Relaxed structures: Cmcm Pd3Te2(110) on P-3m1 La2O3(0001)

1 cell of Pd3Te2(110) on 4 of La2O3(0001), with [1-10] along [1-100]; the film is strained by +2.4% and −1.5% in the plane and −0.3% along its normal. The learned potential PET-MAD placed the film on the substrate, for up to three pairs of terminations. DFT then relaxed up to 6 Å on each side of the interface, with the rest of the substrate held and the rest of the film rigid, and the same atoms of each slab alone.

The strained slab of Cmcm Pd3Te2(110) alone (24 Pd and 16 Te atoms), relaxed in r2SCAN+rVV10:
40
Lattice="0 6.7967 0 -7.8482 0 0 0 0 26.88" pbc="T T F"
Te -4.279 0.61 6.544
Pd -6.628 1.561 7.447
Pd -1.934 1.564 7.454
Pd -4.28 3.109 7.642
Pd -0.358 3.929 7.815
Pd -5.685 5.621 8.146
Pd -2.88 5.625 8.152
Te -0.358 6.535 8.337
Te -6.226 3.251 9.421
Te -2.336 3.257 9.43
Te -4.284 6.421 10.33
Pd -6.772 0.685 10.603
Pd -1.791 0.676 10.611
Pd -4.278 2.245 11.103
Pd -0.359 3.17 11.368
Pd -5.724 4.664 11.841
Pd -2.856 4.693 11.843
Te -0.339 5.729 12.109
Te -6.24 2.117 13.085
Te -2.315 2.114 13.085
Te -4.285 5.303 14.055
Pd -1.768 6.34 14.321
Pd -6.75 6.373 14.321
Pd -4.267 1.088 14.801
Pd -0.362 1.986 15.07
Pd -5.708 3.494 15.567
Pd -2.853 3.498 15.56
Te -0.352 4.587 15.919
Te -6.271 0.934 16.727
Te -2.278 0.927 16.725
Te -4.273 4.206 17.808
Pd -6.775 5.216 18.241
Pd -1.774 5.218 18.25
Pd -4.275 0.041 18.453
Pd -0.352 0.913 18.828
Pd -5.786 2.442 19.065
Pd -2.758 2.448 19.064
Te -0.348 3.493 19.806
Te -6.158 0.11 20.326
Te -2.4 0.117 20.328

The interface (24 La, 36 O, 24 Pd and 16 Te atoms), relaxed in r2SCAN+rVV10:
100
Lattice="0 6.7967 0 -7.8482 0 0 0 0 46.08" pbc="T T F"
O -3.925 2.262 6.838
O -0.001 2.262 6.838
O -5.888 5.66 6.838
O -1.963 5.66 6.838
La -5.889 1.127 7.466
La -1.965 1.127 7.466
La -3.927 4.525 7.466
La -0.003 4.525 7.466
O -7.846 0.007 9.002
O -3.921 0.007 9.002
O -5.883 3.405 9.002
O -1.959 3.405 9.002
La -3.927 2.263 10.496
La -0.003 2.263 10.496
La -5.889 5.662 10.496
La -1.965 5.662 10.496
O -5.884 1.134 11.169
O -1.96 1.134 11.169
O -7.846 4.532 11.169
O -3.922 4.532 11.169
O -3.924 2.266 12.935
O 0 2.266 12.935
O -5.886 5.664 12.935
O -1.962 5.664 12.935
La -5.886 1.133 13.593
La -1.962 1.133 13.593
La -3.924 4.531 13.593
La 0 4.531 13.593
O -3.924 0 15.084
O 0 0 15.084
O -5.886 3.398 15.084
O -1.962 3.398 15.084
La -3.924 2.266 16.574
La 0 2.266 16.574
La -5.886 5.664 16.574
La -1.962 5.664 16.574
O -5.886 1.133 17.232
O -1.962 1.133 17.232
O -3.924 4.531 17.232
O 0 4.531 17.232
O -3.887 2.25 18.98
O -0.022 2.298 19.035
O -5.912 5.598 18.994
O -1.934 5.705 19.104
La -5.868 1.101 19.654
La -1.958 1.188 19.711
La -7.847 4.526 19.717
La -3.934 4.511 19.662
O -2.102 3.451 21.094
O -7.573 0.137 21.207
O -5.761 3.176 21.193
O -4.116 6.754 21.179
La -3.934 2.272 22.637
La -1.983 5.586 22.576
La -7.747 2.178 22.675
La -5.847 5.704 22.716
O -1.944 1.068 22.843
O -7.801 4.467 22.832
O -3.943 4.562 23.271
O -5.781 1.133 23.679
Te -2.085 3.203 25.236
Te -0.162 6.481 25.741
Pd -5.575 1.01 25.866
Pd -2.681 0.798 26.241
Pd -0.188 2.174 26.686
Pd -4.162 3.26 26.82
Pd -6.681 4.63 27.266
Pd -1.663 4.812 27.293
Te -4.279 5.833 27.332
Te -6.015 2.134 28.34
Te -2.168 2.179 28.655
Te -0.213 5.408 29.459
Pd -2.74 6.443 29.621
Pd -5.558 6.424 29.693
Pd -0.15 1.189 30.187
Pd -4.156 2.082 30.497
Pd -6.605 3.627 30.93
Pd -1.625 3.597 30.928
Te -4.088 4.662 31.196
Te -6.064 1.048 32.172
Te -2.141 1.05 32.172
Te -0.186 4.237 33.142
Pd -5.517 5.273 33.408
Pd -2.651 5.307 33.408
Pd -0.168 0.021 33.889
Pd -4.064 0.97 34.118
Pd -6.589 2.466 34.62
Pd -1.582 2.458 34.677
Te -4.097 3.54 34.961
Te -5.986 6.725 35.733
Te -2.152 6.625 35.904
Te -0.075 3.301 36.891
Pd -2.592 4.212 37.13
Pd -5.389 4.24 37.295
Pd -0.126 5.913 37.491
Pd -4 6.697 37.827
Pd -1.633 1.511 37.865
Pd -6.381 1.492 38.028
Te -3.947 2.449 38.793
Te -6.069 5.975 39.336

The strained slab of Cmcm Pd3Te2(110) alone (24 Pd and 16 Te atoms), relaxed in r2SCAN+rVV10:
40
Lattice="0 6.7967 0 -7.8482 0 0 0 0 28" pbc="T T F"
Te -2.111 2.864 6.877
Te -0.009 6.337 7.357
Pd -2.416 0.523 8.126
Pd -5.59 0.473 8.347
Pd -0.071 2.072 8.395
Pd -4.048 2.911 8.667
Pd -1.41 4.578 8.852
Pd -6.464 4.557 9.028
Te -3.953 5.51 9.255
Te -6.032 2.176 10.287
Te -2.074 2.02 10.475
Te -0.15 5.29 11.193
Pd -5.493 6.364 11.49
Pd -2.656 6.348 11.556
Pd -0.082 1.067 12.042
Pd -4.078 2.024 12.34
Pd -1.575 3.524 12.759
Pd -6.556 3.554 12.76
Te -4.038 4.59 13.026
Te -6.014 0.975 14.003
Te -2.091 0.978 14.003
Te -0.137 4.164 14.973
Pd -5.467 5.201 15.239
Pd -2.601 5.234 15.239
Pd -0.118 6.745 15.719
Pd -4.014 0.898 15.949
Pd -6.539 2.393 16.45
Pd -1.532 2.385 16.507
Te -4.047 3.467 16.791
Te -5.936 6.652 17.564
Te -2.102 6.553 17.735
Te -0.025 3.228 18.721
Pd -2.542 4.139 18.96
Pd -5.34 4.167 19.126
Pd -0.076 5.84 19.321
Pd -1.584 1.438 19.696
Pd -3.95 6.624 19.658
Pd -6.332 1.42 19.859
Te -3.897 2.376 20.624
Te -6.02 5.902 21.167

The interface (24 La, 36 O, 24 Pd and 16 Te atoms), relaxed in r2SCAN+rVV10:
100
Lattice="0 6.7967 0 -7.8482 0 0 0 0 46.08" pbc="T T F"
O -3.925 2.262 6.795
O -0.001 2.262 6.795
O -5.888 5.66 6.795
O -1.963 5.66 6.795
La -5.889 1.127 7.423
La -1.965 1.127 7.423
La -3.927 4.525 7.423
La -0.003 4.525 7.423
O -7.846 0.007 8.958
O -3.921 0.007 8.958
O -5.883 3.405 8.958
O -1.959 3.405 8.958
La -3.927 2.263 10.452
La -0.003 2.263 10.452
La -5.889 5.662 10.452
La -1.965 5.662 10.452
O -5.884 1.134 11.125
O -1.96 1.134 11.125
O -7.846 4.532 11.125
O -3.922 4.532 11.125
O -3.924 2.266 12.891
O 0 2.266 12.891
O -5.886 5.664 12.891
O -1.962 5.664 12.891
La -5.886 1.133 13.549
La -1.962 1.133 13.549
La -3.924 4.531 13.549
La 0 4.531 13.549
O -3.924 0 15.04
O 0 0 15.04
O -5.886 3.398 15.04
O -1.962 3.398 15.04
La -3.924 2.266 16.53
La 0 2.266 16.53
La -5.886 5.664 16.53
La -1.962 5.664 16.53
O -5.886 1.133 17.189
O -1.962 1.133 17.189
O -3.924 4.531 17.189
O 0 4.531 17.189
O 0 2.265 18.946
O -3.924 2.28 18.964
O -5.885 5.658 18.991
O -1.963 5.657 18.992
La -5.887 1.142 19.625
La -1.962 1.143 19.625
La -7.847 4.511 19.636
La -3.924 4.529 19.642
O -7.847 0.042 21.133
O -3.924 0.052 21.105
O -5.918 3.354 21.091
O -1.931 3.354 21.092
La -3.924 2.242 22.586
La 0 2.25 22.614
La -5.892 5.687 22.606
La -1.956 5.687 22.605
O -3.925 4.547 23.118
O -5.87 1.119 23.218
O -1.979 1.118 23.218
O -0.001 4.545 23.186
Te -5.853 3.516 25.721
Te -2.002 3.516 25.72
Te -0.003 0.171 26.197
Pd -5.457 5.901 26.849
Pd -2.399 5.901 26.846
Pd -0.004 4.414 27.195
Pd -3.927 3.51 27.516
Pd -6.444 1.883 27.791
Pd -1.414 1.883 27.786
Te -3.929 0.889 28.091
Te -5.903 4.451 29.283
Te -1.952 4.466 29.283
Te -0.008 1.232 30.082
Pd -5.335 0.183 30.337
Pd -2.526 0.178 30.337
Pd -7.841 5.448 30.908
Pd -3.937 4.55 31.176
Pd -6.43 3.002 31.645
Pd -1.45 3.032 31.643
Te -3.913 1.966 31.911
Te -5.889 5.581 32.887
Te -1.966 5.579 32.887
Te -0.011 2.392 33.857
Pd -2.475 1.322 34.123
Pd -5.342 1.355 34.123
Pd -7.843 6.621 34.633
Pd -3.923 5.698 34.876
Pd -6.43 4.157 35.34
Pd -1.414 4.163 35.354
Te -3.919 3.105 35.615
Te -5.831 6.791 36.563
Te -2.006 6.79 36.571
Te -7.838 3.249 37.596
Pd -5.311 2.345 37.815
Pd -2.518 2.349 37.81
Pd -7.841 0.642 38.099
Pd -3.921 6.651 38.367
Pd -6.252 5.066 38.477
Pd -1.58 5.062 38.475
Te -3.916 4.154 39.419

The strained slab of Cmcm Pd3Te2(110) alone (24 Pd and 16 Te atoms), relaxed in r2SCAN+rVV10:
40
Lattice="0 6.7967 0 -7.8482 0 0 0 0 26.88" pbc="T T F"
Te -5.832 3.582 6.593
Te -2.03 3.585 6.591
Te -0.005 0.245 7.117
Pd -5.464 5.945 7.833
Pd -2.397 5.947 7.829
Pd -0.007 4.481 8.002
Pd -3.93 3.56 8.421
Pd -6.446 1.964 8.693
Pd -1.417 1.965 8.687
Te -3.931 0.947 9.027
Te -5.914 4.479 10.188
Te -1.947 4.493 10.188
Te -0.011 1.282 10.98
Pd -5.341 0.225 11.255
Pd -2.527 0.218 11.257
Pd -7.845 5.495 11.818
Pd -3.94 4.598 12.087
Pd -6.434 3.049 12.556
Pd -1.453 3.079 12.554
Te -3.917 2.014 12.821
Te -5.893 5.628 13.798
Te -1.969 5.626 13.798
Te -0.015 2.439 14.768
Pd -5.346 1.403 15.034
Pd -2.479 1.369 15.034
Pd -7.847 6.668 15.544
Pd -3.927 5.746 15.786
Pd -6.434 4.204 16.251
Pd -1.418 4.211 16.265
Te -3.923 3.152 16.526
Te -5.835 0.041 17.474
Te -2.009 0.04 17.481
Te -7.841 3.296 18.507
Pd -5.315 2.393 18.726
Pd -2.522 2.396 18.721
Pd -7.845 0.689 19.009
Pd -3.925 6.699 19.278
Pd -6.256 5.113 19.387
Pd -1.583 5.11 19.386
Te -3.92 4.202 20.329
